Relaxed structures from a DFT study of these cases:
- the reaction O-H* + Hf(NMe2)4 → O-Hf(NMe2)3* + HNMe2 (Hf(NMe2)4 = tetrakis(dimethylamido)hafnium) at a full inhibitor layer of trimethoxy(propyl)silane (bound by Si(nPr)(OMe)3 + H* → SiC5H13O2* + CH4O; 2.8 per nm²), less one molecule per cell, on amorphous SiO2 with 4.1 OH per nm²
- tetrakis(dimethylamido)hafnium adsorbed on a full inhibitor layer of trimethoxy(propyl)silane (bound by Si(nPr)(OMe)3 + H* → SiC5H13O2* + CH4O; 2.8 per nm²), less one molecule per cell, on amorphous SiO2 with 4.1 OH per nm²
- the reaction O-[C5H13O2Si]* + Hf(NMe2)4 → O-Hf(NMe2)3* + [C5H13O2Si]NMe2 (Hf(NMe2)4 = tetrakis(dimethylamido)hafnium) at a full inhibitor layer of trimethoxy(propyl)silane (bound by Si(nPr)(OMe)3 + H* → SiC5H13O2* + CH4O; 2.8 per nm²), less one molecule per cell, on amorphous SiO2 with 4.1 OH per nm²
- the reaction O-H* + Hf(NMe2)4 → O-Hf(NMe2)3* + HNMe2 (Hf(NMe2)4 = tetrakis(dimethylamido)hafnium) at a full inhibitor layer of trimethoxy(propyl)silane (bound by Si(nPr)(OMe)3 + H* → SiC5H13O2* + CH4O; 2.8 per nm²) on amorphous SiO2 with 4.1 OH per nm²
- tetrakis(dimethylamido)hafnium adsorbed on a full inhibitor layer of trimethoxy(propyl)silane (bound by Si(nPr)(OMe)3 + H* → SiC5H13O2* + CH4O; 2.8 per nm²) on amorphous SiO2 with 4.1 OH per nm²
- the reaction O-[C5H13O2Si]* + Hf(NMe2)4 → O-Hf(NMe2)3* + [C5H13O2Si]NMe2 (Hf(NMe2)4 = tetrakis(dimethylamido)hafnium) at a full inhibitor layer of trimethoxy(propyl)silane (bound by Si(nPr)(OMe)3 + H* → SiC5H13O2* + CH4O; 2.8 per nm²) on amorphous SiO2 with 4.1 OH per nm²

They can include metastable forms and reference structures, such as a clean host or a free molecule. Learned potentials proposed many of the starting structures, and made any amorphous part.

A slab (C21H65HfN3O66Si32), relaxed in r2SCAN+rVV10 with the first 34 atoms held:
188
Lattice="12.0481 0 0 -0.1842 12.0409 0 0 0 35" pbc="T T F"
H 6.495 8.504 6
H 1.397 2.37 6.221
H 5.891 4.253 6.189
H 11.44 11.547 6.236
O 0.269 11.591 6.618
O 0.771 2.226 6.933
O 8.161 3.645 7.092
H 10.633 4.226 7.212
Si 6.606 3.958 7.436
Si 6.571 8.685 7.449
Si 0.771 0.764 7.654
O 7.192 10.182 7.743
H 2.94 4.14 7.884
Si 9.444 3.98 8.027
O 5.941 2.668 8.147
O 7.549 7.546 8.092
O 5.076 8.57 8.086
O 2.237 0.405 8.21
O 6.488 5.182 8.481
O 9.145 0.083 8.704
O 11.695 0.874 8.784
O 9.067 5.368 8.81
O 3.884 10.753 8.875
O 9.703 2.679 8.951
Si 7.654 6.183 8.968
Si 7.948 10.878 9.001
Si 3.326 0.06 9.346
Si 10.2 1.178 9.301
Si 4.285 9.267 9.312
O 8.806 9.659 9.647
O 2.968 8.441 9.835
O 6.863 11.426 10.101
O 5.329 9.28 10.562
O 2.308 11.819 10.685
Si 3.015 4.315 9.333
O 3.073 5.908 9.489
O 4.482 1.155 9.665
Si 5.367 2.513 9.668
O 4.363 3.723 9.996
O 1.769 3.673 10.151
O 7.315 6.445 10.535
Si 2.859 7.035 10.596
O 6.546 2.662 10.791
O 10.349 1.074 10.895
Si 9.191 9.453 11.214
O 1.413 6.793 11.285
O 10.691 9.962 11.43
O 11.727 3.25 11.586
O 4.108 7.083 11.644
Si 1.291 3.356 11.668
Si 7.127 11.485 11.721
O 9.084 3.159 11.843
O 8.996 7.945 11.751
O 7.992 0.869 11.944
Si 10.487 2.289 11.949
Si 4.964 8.448 11.937
Si 7.614 2.421 11.989
Si 7.639 7.084 11.987
Si 1.952 0.342 12.083
O 8.188 10.35 12.102
O 1.985 1.969 12.17
O 0.247 11.905 12.205
O 6.399 8.003 12.518
O 1.668 4.598 12.668
Si 11.483 10.6 12.678
Si 1.146 6.145 12.754
O 5.946 11.375 12.83
O 4.022 9.364 12.875
O 7.852 5.974 13.135
O 0.479 9.434 13.085
O 2.623 11.661 13.239
O 11.66 6.208 13.284
O 10.747 1.728 13.428
O 7.132 2.732 13.497
H 9.347 3.929 13.486
O 1.917 7.179 13.762
O 10.474 11.133 13.832
Si 3.309 10.374 13.927
Si 1.152 8.552 14.263
O 9.453 4.299 14.375
H 5.035 6.813 14.431
Si 10.279 0.557 14.458
Si 8.596 5.649 14.544
Si 5.888 11.408 14.483
O 8.695 0.766 14.627
H 0.974 1.602 14.609
Si 11.248 6.634 14.825
Si 7.5 1.858 14.865
H 5.388 4.393 14.949
O 9.648 6.845 14.898
O 2.305 9.505 14.865
O 4.4 10.968 14.925
O 6.224 0.863 15.048
H 2.691 1.56 15.069
H 4.492 2.876 15.06
O -0.06 8.05 15.201
O 6.871 10.325 15.165
H 3.659 4.421 15.298
C 1.699 1.895 15.372
H 1.691 2.987 15.433
C 4.985 7.302 15.403
H 4.274 8.124 15.358
C 4.596 3.878 15.498
H 9.428 9.766 15.721
O 7.547 5.538 15.812
O 11.809 5.527 15.849
O 6.298 7.76 15.756
O 10.997 0.732 15.876
H 7.128 6.444 15.96
O 7.775 2.798 16.093
H 4.638 6.579 16.146
Si 6.648 9.255 16.396
O 1.379 1.352 16.64
O 0.285 10.819 16.638
C 9.304 9.688 16.801
Si 0.134 0.349 16.94
N 4.896 3.817 16.921
H 2.494 5.291 16.94
H 4.328 9.659 16.941
H 10.502 3.146 17.093
O 8.068 9.057 17.141
H 2.205 6.998 17.172
H 10.115 9.081 17.199
H 9.345 10.689 17.242
H 3.924 1.968 17.273
H 1.954 9.805 17.32
Si 0.172 5.719 17.433
H 2.903 3.378 17.529
Hf 6.843 3.94 17.477
C 5.252 9.713 17.526
H 5.66 11.859 17.512
C 3.928 3.004 17.638
C 1.985 6.007 17.592
H 0.388 9.014 17.614
C 0.912 9.97 17.597
H 9.746 4.629 17.709
H 8.637 1.384 17.865
C 10.469 3.832 17.942
H 5.586 6.685 18.035
O 11.376 7.007 17.982
H 3.254 11.664 18.011
O 11.764 4.364 18.215
C 5.328 11.083 18.21
H 5.166 8.932 18.288
H 9.364 6.923 18.471
H 0.891 10.404 18.602
C 11.683 0.616 18.701
H 10.82 1.284 18.688
H 4.156 2.984 18.705
C 8.13 1.415 18.831
H 10.119 3.31 18.831
C 3.988 11.499 18.803
N 7.145 2.474 18.867
C 6.234 6.65 18.914
H 6.892 7.533 18.889
H 7.682 0.431 19.014
N 6.986 5.416 18.954
H 3.607 5.701 18.981
C 2.535 5.915 19.025
C 10.342 7.011 18.954
H 6.084 11.036 18.998
H 1.089 2.14 19.147
H 11.128 11.716 19.127
H 2.81 8.039 19.342
H 4.256 0.388 19.369
H 2.079 5.065 19.544
H 10.379 7.959 19.496
H 3.597 10.726 19.472
C 0.716 1.221 19.607
H 8.887 1.556 19.619
H 1.575 0.545 19.673
H 10.468 6.192 19.666
H 5.583 6.759 19.798
C 2.301 7.195 19.818
H 1.238 7.444 19.87
C 6.469 2.472 20.15
H 5.784 3.318 20.234
H 8.403 4.503 20.214
C 7.721 5.354 20.198
H 5.891 1.548 20.292
H 8.309 6.267 20.374
H 2.678 7.109 20.838
C 0.19 1.523 21.004
H 11.413 2.24 20.958
H 7.183 2.537 20.985
H 7.043 5.259 21.062
H 11.863 0.62 21.491
H 0.966 1.951 21.642

A molecule (C7H19NO2Si), relaxed in r2SCAN+rVV10:
30
C7H19NO2Si
Si 0.208 0.391 0.365
C -2.086 -0.169 -2.168
C -2.342 -0.455 -0.694
C -1.646 0.536 0.251
H -2.439 0.83 -2.434
H -1.021 -0.203 -2.403
H -2.601 -0.889 -2.806
H -3.421 -0.435 -0.51
H -2.016 -1.473 -0.455
H -1.923 1.562 -0.02
H -2.021 0.386 1.272
C 0.306 2.521 1.981
O 0.748 1.208 1.685
H 0.394 3.182 1.112
H 0.929 2.918 2.782
H -0.736 2.524 2.316
C 2.202 1.148 -1.248
O 0.804 1.026 -1.026
H 2.703 0.177 -1.184
H 2.352 1.559 -2.246
H 2.659 1.82 -0.515
C 0.963 -2.102 -0.545
N 0.825 -1.187 0.569
C 0.996 -1.826 1.857
H 1.961 -2.562 -0.552
H 0.228 -2.917 -0.502
H 0.828 -1.577 -1.491
H 0.252 -2.618 2.022
H 0.906 -1.092 2.656
H 1.989 -2.288 1.931

A slab (C23H72HfN4O66Si32), relaxed in r2SCAN+rVV10 with the first 34 atoms held:
198
Lattice="12.0481 0 0 -0.1842 12.0409 0 0 0 32.5" pbc="T T F"
H 6.495 8.504 6
H 1.397 2.37 6.221
H 5.891 4.253 6.189
H 11.44 11.547 6.236
O 0.269 11.591 6.618
O 0.771 2.226 6.933
O 8.161 3.645 7.092
H 10.633 4.226 7.212
Si 6.606 3.958 7.436
Si 6.571 8.685 7.449
Si 0.771 0.764 7.654
O 7.192 10.182 7.744
H 2.94 4.14 7.884
Si 9.444 3.98 8.027
O 5.941 2.668 8.148
O 7.549 7.546 8.092
O 5.076 8.57 8.086
O 2.237 0.405 8.21
O 6.488 5.182 8.481
O 9.145 0.083 8.704
O 11.695 0.874 8.784
O 9.067 5.368 8.81
O 3.884 10.753 8.875
O 9.703 2.679 8.951
Si 7.654 6.183 8.968
Si 7.948 10.878 9.001
Si 3.326 0.06 9.347
Si 10.2 1.178 9.301
Si 4.285 9.267 9.312
O 8.806 9.659 9.647
O 2.968 8.441 9.835
O 6.863 11.426 10.101
O 5.329 9.28 10.562
O 2.308 11.819 10.685
Si 3.012 4.305 9.33
O 3.009 5.897 9.494
O 4.475 1.162 9.664
Si 5.367 2.516 9.671
O 4.375 3.741 9.99
O 1.785 3.607 10.132
O 7.3 6.469 10.517
Si 2.841 7.033 10.599
O 6.537 2.638 10.809
O 10.335 1.084 10.9
Si 9.207 9.464 11.208
O 1.403 6.803 11.323
O 10.697 9.994 11.443
O 11.731 3.268 11.562
O 4.12 7.057 11.612
Si 1.302 3.329 11.653
O 9.01 7.955 11.726
Si 7.121 11.466 11.718
O 9.057 3.157 11.845
Si 10.476 2.324 11.929
Si 4.967 8.423 11.926
O 7.94 0.856 12.042
Si 7.591 2.423 12.028
Si 7.657 7.087 11.965
Si 1.981 0.316 12.11
O 8.205 10.355 12.097
O 1.973 1.945 12.191
O 0.289 11.859 12.284
O 6.403 7.984 12.524
O 1.727 4.576 12.63
Si 11.442 10.606 12.736
Si 1.186 6.112 12.786
O 5.92 11.252 12.787
O 3.978 9.303 12.858
O 7.949 5.949 13.047
O 0.337 9.38 13.214
O 2.698 11.654 13.252
O 10.757 1.791 13.413
O 11.745 6.072 13.432
O 7.11 2.77 13.532
H 9.307 3.916 13.622
O 1.956 7.178 13.763
O 10.4 11.213 13.83
Si 3.323 10.327 13.936
Si 1.146 8.503 14.309
Si 5.918 11.317 14.432
Si 10.308 0.656 14.479
O 9.292 4.27 14.521
Si 8.544 5.711 14.547
H 0.671 2.928 14.66
O 8.762 0.972 14.806
H 4.945 7.799 14.78
O 6.205 0.793 14.921
Si 7.408 1.884 14.903
Si 11.268 6.551 14.941
O 9.687 6.847 14.858
O 2.27 9.513 14.869
O 4.471 10.81 14.937
H 2.255 2.203 15.069
O 7.001 10.342 15.132
O 0.031 7.931 15.325
C 1.471 2.89 15.403
H 1.896 3.89 15.501
H 9.534 9.63 15.514
O 7.418 5.766 15.684
O 11.189 0.77 15.805
H 4.655 3.706 15.769
C 4.961 7.775 15.87
O 11.673 5.449 16.048
H 7.135 6.655 15.993
H 4.684 6.775 16.2
O 7.373 2.724 16.25
H 4.237 8.491 16.259
O 6.278 8.052 16.351
H 4.36 1.398 16.631
Si 6.885 9.569 16.585
C 9.598 9.679 16.6
O 0.953 2.503 16.67
H 6.536 2.768 16.828
H 9.883 3.144 16.82
C 4.706 4.085 16.801
H 5.425 4.905 16.79
O 1.279 11.964 16.793
Si 0.28 1.047 16.941
H 10.347 8.966 16.937
H 9.884 10.692 16.896
H 2.418 6.611 16.965
H 3.708 4.467 17.057
H 0.561 10.034 17.128
O 8.355 9.336 17.209
H 9.022 4.596 17.348
H 2.295 10.293 17.373
H 4.777 10.483 17.415
C 1.309 10.739 17.507
C 4.286 1.866 17.621
N 5.151 3.046 17.723
C 9.654 3.771 17.682
Si 11.64 5.512 17.689
H 3.231 2.12 17.785
C 5.809 10.479 17.785
H 6.11 11.533 17.798
C 2.095 6.79 17.998
O 10.806 6.902 17.961
H 1.474 7.692 17.955
O 10.862 4.227 18.299
H 1.797 4.654 18.313
H 4.577 1.111 18.359
H 9.097 3.195 18.418
H 6.321 6.27 18.442
H 8.082 6.37 18.439
C 1.26 5.596 18.473
H 3.928 7.85 18.502
C 11.562 1.034 18.619
H 7.758 1.41 18.621
H 10.649 1.631 18.561
H 1.136 10.897 18.577
H 11.237 0.017 18.874
C 3.3 7.047 18.889
H 3.914 6.146 18.987
C 7.206 6.222 19.085
C 10.703 7.55 19.217
H 9.862 8.243 19.172
H 5.644 8.83 19.177
C 5.847 9.904 19.206
H 0.819 2.562 19.375
H 11.618 8.113 19.438
Hf 5.922 3.47 19.633
H 1.099 5.665 19.558
H 6.859 9.998 19.613
H 7.637 0.025 19.713
C 7.783 1.114 19.677
C 0.421 1.603 19.714
N 7.259 4.968 19.808
H 7.156 7.076 19.777
H 3.824 10.448 19.752
H 1.285 0.944 19.865
H 2.982 7.33 19.896
H 10.525 6.839 20.029
H 8.797 1.316 20.055
H 9.351 4.93 20.143
C 4.843 10.586 20.127
H 5.032 11.662 20.182
H 3.382 2.281 20.278
N 6.773 1.815 20.447
C 8.403 4.9 20.696
H 2.371 3.633 20.795
H 10.922 2.527 20.9
N 4.457 3.973 20.933
C 11.734 1.806 21.032
C 3.306 3.096 21.007
H 4.884 10.182 21.141
H 8.386 3.972 21.275
H 11.296 0.87 21.391
H 8.401 5.74 21.407
H 3.444 5.644 21.73
C 6.782 1.407 21.834
H 0.35 2.187 21.811
H 5.217 5.734 21.77
H 6.602 0.326 21.939
C 4.365 5.061 21.879
H 3.206 2.637 22.003
H 7.753 1.616 22.312
H 6.008 1.936 22.393
H 4.347 4.692 22.916

A slab (C23H72HfN4O66Si32), relaxed in r2SCAN+rVV10 with the first 34 atoms held:
198
Lattice="12.0481 0 0 -0.1842 12.0409 0 0 0 32.5" pbc="T T F"
H 6.495 8.504 6
H 1.397 2.37 6.221
H 5.891 4.253 6.189
H 11.44 11.547 6.236
O 0.269 11.591 6.618
O 0.771 2.226 6.933
O 8.161 3.645 7.092
H 10.633 4.226 7.212
Si 6.606 3.958 7.436
Si 6.571 8.685 7.449
Si 0.771 0.764 7.654
O 7.192 10.182 7.744
H 2.94 4.14 7.884
Si 9.444 3.98 8.027
O 5.941 2.668 8.148
O 7.549 7.546 8.092
O 5.076 8.57 8.086
O 2.237 0.405 8.21
O 6.488 5.182 8.481
O 9.145 0.083 8.704
O 11.695 0.874 8.784
O 9.067 5.368 8.81
O 3.884 10.753 8.875
O 9.703 2.679 8.951
Si 7.654 6.183 8.968
Si 7.948 10.878 9.001
Si 3.326 0.06 9.347
Si 10.2 1.178 9.301
Si 4.285 9.267 9.312
O 8.806 9.659 9.647
O 2.968 8.441 9.835
O 6.863 11.426 10.101
O 5.329 9.28 10.562
O 2.308 11.819 10.685
Si 3.021 4.304 9.33
O 3.02 5.897 9.487
O 4.473 1.162 9.663
Si 5.365 2.513 9.662
O 4.384 3.742 9.992
O 1.8 3.603 10.135
O 7.301 6.469 10.515
Si 2.841 7.03 10.594
O 6.559 2.624 10.769
O 10.349 1.089 10.901
Si 9.194 9.476 11.219
O 1.399 6.788 11.306
O 10.664 10.04 11.496
O 11.747 3.274 11.553
O 4.117 7.054 11.61
Si 1.319 3.327 11.658
O 9.016 7.959 11.724
Si 7.11 11.476 11.718
O 9.065 3.161 11.836
Si 10.491 2.334 11.923
Si 4.972 8.415 11.925
O 7.97 0.854 12.028
Si 7.602 2.417 11.99
Si 7.664 7.09 11.958
Si 1.988 0.309 12.118
O 8.16 10.336 12.103
O 1.984 1.94 12.198
O 0.294 11.864 12.313
O 6.407 7.972 12.522
O 1.745 4.576 12.631
Si 1.191 6.11 12.778
Si 11.41 10.648 12.794
O 5.898 11.32 12.786
O 4.003 9.296 12.872
O 7.963 5.943 13.03
O 0.266 9.403 13.296
O 2.71 11.638 13.253
O 10.761 1.836 13.42
O 11.756 6.041 13.436
O 7.048 2.772 13.464
H 9.346 3.864 13.588
O 1.943 7.202 13.736
Si 3.335 10.312 13.945
O 10.38 11.296 13.879
Si 1.128 8.505 14.333
Si 5.922 11.327 14.435
Si 10.281 0.743 14.517
O 9.304 4.218 14.486
Si 8.583 5.67 14.504
O 8.734 1.084 14.828
H 0.875 2.929 14.809
Si 7.347 1.947 14.863
O 9.704 6.798 14.852
H 4.515 7.552 14.903
O 2.277 9.499 14.871
O 4.482 10.802 14.949
O 6.224 0.787 14.978
Si 11.289 6.503 14.955
H 2.349 1.967 15.122
O 7.017 10.312 15.051
H 9.761 9.355 15.339
O 0.056 7.869 15.358
C 1.677 2.731 15.527
O 7.444 5.604 15.645
H 2.242 3.653 15.673
O 11.106 0.914 15.872
H 7.022 6.46 15.902
H 7.217 3.865 16.025
O 11.668 5.381 16.049
C 4.815 7.624 15.95
O 6.213 7.9 16.04
O 7.157 2.899 16.135
H 4.623 6.667 16.439
H 4.223 8.399 16.441
Si 6.919 9.353 16.39
C 9.619 9.522 16.404
H 9.614 10.596 16.599
O 0.966 11.679 16.624
O 1.137 2.336 16.782
O 8.406 8.919 16.844
H 10.437 9.054 16.947
H 2.997 12.003 16.942
Si 0.26 0.973 16.972
H 9.717 2.969 17.003
H 2.123 7.04 17.152
H 2.402 10.355 17.231
C 2.166 11.414 17.342
H 8.998 4.538 17.424
H 4.957 10.338 17.512
H 5.577 1.532 17.598
H 9.206 0.368 17.688
Si 11.569 5.442 17.691
H 4.195 3.568 17.799
C 9.579 3.695 17.805
C 6.018 10.21 17.758
H 6.424 11.225 17.819
O 10.625 6.765 17.92
H 1.827 4.825 18.199
H 6.718 4.876 18.185
C 1.813 7.009 18.203
O 10.848 4.124 18.304
H 1.069 7.806 18.309
H 2.061 11.64 18.409
C 1.168 5.647 18.497
H 7.645 6.35 18.509
H 5.881 6.401 18.507
H 9.021 3.23 18.621
C 11.729 0.966 18.727
C 5.507 1.388 18.685
H 10.89 10.934 18.68
C 9.313 0.14 18.752
C 6.747 5.784 18.793
H 4.711 0.653 18.876
C 4.093 3.321 18.869
H 3.442 8.285 18.879
H 6.452 0.959 19.025
H 11.309 1.948 18.958
H 3.174 2.724 18.979
H 3.787 6.555 18.988
H 5.775 8.475 19.009
H 8.484 11.33 18.984
C 3.004 7.309 19.103
H 9.496 8.016 19.063
C 6.174 9.488 19.1
C 10.577 11.884 19.129
C 10.209 7.202 19.204
H 0.596 0.905 19.33
H 8.937 1.007 19.302
H 7.239 9.361 19.323
N 5.263 2.632 19.371
H 3.934 4.263 19.41
H 1.02 5.531 19.579
H 9.718 6.395 19.759
H 11.059 7.569 19.791
H 4.424 10.334 20.068
N 6.731 5.445 20.202
H 2.706 7.312 20.155
H 10.628 11.732 20.213
C 5.491 10.194 20.264
H 5.925 11.179 20.437
Hf 6.28 3.569 20.85
H 10.057 2.288 20.942
H 9.529 3.975 20.901
H 5.823 7.218 20.931
H 7.591 7.265 20.855
C 6.731 6.61 21.059
H 5.589 9.617 21.186
N 8.006 2.612 21.355
C 9.39 3.023 21.416
H 8.322 0.518 21.541
H 3.237 3.433 21.657
H 6.717 1.082 22.023
C 7.784 1.345 22.027
H 6.781 6.314 22.111
H 9.733 3.14 22.456
N 5.125 3.739 22.524
C 3.685 3.65 22.63
H 3.244 4.588 23.002
H 8.104 1.375 23.08
H 3.377 2.851 23.323
H 6.831 4.028 23.721
C 5.739 4.001 23.81
H 5.416 4.966 24.231
H 5.488 3.224 24.549

A slab (C23H72HfN4O66Si32), relaxed in r2SCAN+rVV10 with the first 34 atoms held:
198
Lattice="12.0481 0 0 -0.1842 12.0409 0 0 0 32.5" pbc="T T F"
H 6.495 8.504 6
H 1.397 2.37 6.221
H 5.891 4.253 6.189
H 11.44 11.547 6.236
O 0.269 11.591 6.618
O 0.771 2.226 6.933
O 8.161 3.645 7.092
H 10.633 4.226 7.212
Si 6.606 3.958 7.436
Si 6.571 8.685 7.449
Si 0.771 0.764 7.654
O 7.192 10.182 7.744
H 2.94 4.14 7.884
Si 9.444 3.98 8.027
O 5.941 2.668 8.148
O 7.549 7.546 8.092
O 5.076 8.57 8.086
O 2.237 0.405 8.21
O 6.488 5.182 8.481
O 9.145 0.083 8.704
O 11.695 0.874 8.784
O 9.067 5.368 8.81
O 3.884 10.753 8.875
O 9.703 2.679 8.951
Si 7.654 6.183 8.968
Si 7.948 10.878 9.001
Si 3.326 0.06 9.347
Si 10.2 1.178 9.301
Si 4.285 9.267 9.312
O 8.806 9.659 9.647
O 2.968 8.441 9.835
O 6.863 11.426 10.101
O 5.329 9.28 10.562
O 2.308 11.819 10.685
Si 3.012 4.303 9.329
O 3.017 5.896 9.485
O 4.475 1.162 9.664
Si 5.365 2.517 9.667
O 4.374 3.741 9.99
O 1.787 3.607 10.135
O 7.305 6.462 10.52
Si 2.846 7.03 10.593
O 6.542 2.647 10.794
O 10.337 1.086 10.9
Si 9.2 9.468 11.213
O 1.407 6.79 11.31
O 10.689 9.994 11.466
O 11.737 3.266 11.566
O 4.122 7.055 11.608
Si 1.308 3.324 11.656
O 9.008 7.958 11.729
Si 7.117 11.478 11.718
O 9.06 3.166 11.841
Si 10.476 2.327 11.928
Si 4.971 8.418 11.924
O 7.942 0.869 12.026
Si 7.591 2.436 12.014
Si 7.661 7.082 11.967
Si 1.975 0.307 12.111
O 8.192 10.358 12.098
O 1.975 1.937 12.194
O 0.28 11.859 12.287
O 6.407 7.979 12.521
O 1.737 4.568 12.634
Si 1.195 6.105 12.776
Si 11.433 10.612 12.757
O 5.912 11.288 12.787
O 3.999 9.3 12.868
O 7.953 5.95 13.055
O 0.329 9.391 13.249
O 2.683 11.632 13.252
O 10.746 1.795 13.415
O 11.751 6.059 13.413
O 7.088 2.795 13.508
H 9.302 3.907 13.615
O 1.955 7.177 13.749
O 10.389 11.226 13.846
Si 3.327 10.316 13.939
Si 1.149 8.496 14.321
Si 5.899 11.367 14.432
Si 10.263 0.668 14.475
O 9.275 4.248 14.519
Si 8.555 5.702 14.55
H 0.745 2.766 14.747
O 8.709 0.978 14.756
H 5.25 7.867 14.809
O 6.153 0.85 14.918
Si 7.379 1.917 14.883
Si 11.293 6.519 14.931
O 9.714 6.817 14.86
O 2.297 9.48 14.877
O 4.46 10.838 14.939
H 2.299 1.933 15.044
O 7.004 10.424 15.136
O 0.046 7.897 15.336
C 1.576 2.648 15.448
H 9.539 9.55 15.496
H 2.065 3.616 15.565
O 7.446 5.795 15.704
O 11.078 0.83 15.837
H 4.732 3.747 15.806
C 5.204 7.863 15.898
O 11.708 5.398 16.016
H 7.272 6.694 16.057
O 7.389 2.759 16.23
H 4.918 6.868 16.233
H 4.452 8.579 16.234
O 6.494 8.166 16.446
C 9.689 9.529 16.576
Si 6.985 9.737 16.634
O 0.923 11.565 16.62
H 4.457 1.44 16.727
O 1.1 2.233 16.724
H 6.585 2.82 16.841
H 9.907 3.079 16.793
C 4.761 4.142 16.833
H 5.463 4.976 16.819
H 10.389 10.321 16.848
Si 0.225 0.873 16.935
H 2.5 6.563 16.883
H 10.099 8.565 16.861
H 3.753 4.507 17.072
H 2.29 10.151 17.167
O 8.461 9.745 17.278
H 9.099 4.532 17.401
H 4.828 10.571 17.418
C 1.849 11.061 17.572
C 4.364 1.939 17.702
C 9.733 3.686 17.68
Si 11.707 5.431 17.658
H 3.303 2.187 17.847
N 5.215 3.127 17.777
H 1.474 7.647 17.782
C 5.847 10.585 17.819
H 2.652 11.779 17.768
C 2.133 6.778 17.893
H 6.123 11.645 17.875
O 10.829 6.781 17.987
O 10.98 4.107 18.246
H 1.899 4.64 18.269
H 9.205 3.1 18.429
C 1.338 5.57 18.408
H 8.143 6.396 18.431
H 3.884 7.966 18.407
H 4.656 1.211 18.467
H 6.381 6.32 18.501
H 1.353 10.821 18.519
H 10.682 1.465 18.635
C 11.617 0.899 18.663
H 7.772 1.464 18.754
C 3.292 7.142 18.808
H 3.955 6.285 18.963
H 11.155 11.922 18.963
C 7.289 6.263 19.11
H 5.68 8.884 19.144
C 10.846 7.494 19.212
H 10.028 8.216 19.196
C 5.86 9.96 19.219
H 0.849 2.495 19.321
H 11.79 8.036 19.333
H 1.19 5.664 19.493
C 0.501 1.533 19.703
Hf 5.965 3.56 19.692
H 6.859 10.059 19.656
H 3.813 10.434 19.739
H 7.597 0.087 19.844
H 1.392 0.91 19.839
C 7.765 1.172 19.812
N 7.356 5.01 19.835
H 7.276 7.122 19.798
H 2.925 7.447 19.792
H 9.46 4.946 20.07
H 10.708 6.83 20.07
C 4.819 10.586 20.14
H 8.773 1.355 20.214
H 4.978 11.664 20.235
H 3.402 2.434 20.331
N 6.747 1.896 20.552
C 8.54 4.923 20.668
H 2.395 3.821 20.754
H 11.017 2.435 20.926
N 4.485 4.138 20.944
C 11.858 1.746 21.044
C 3.317 3.283 21.019
H 4.849 10.149 21.14
H 8.538 3.992 21.24
H 11.468 0.805 21.443
H 8.583 5.759 21.383
H 3.494 5.865 21.65
H 0.49 2.17 21.786
H 5.266 5.903 21.751
C 6.689 1.478 21.935
C 4.39 5.259 21.851
H 6.468 0.404 22.025
H 3.18 2.87 22.03
H 7.647 1.651 22.451
H 5.913 2.031 22.468
H 4.326 4.926 22.897
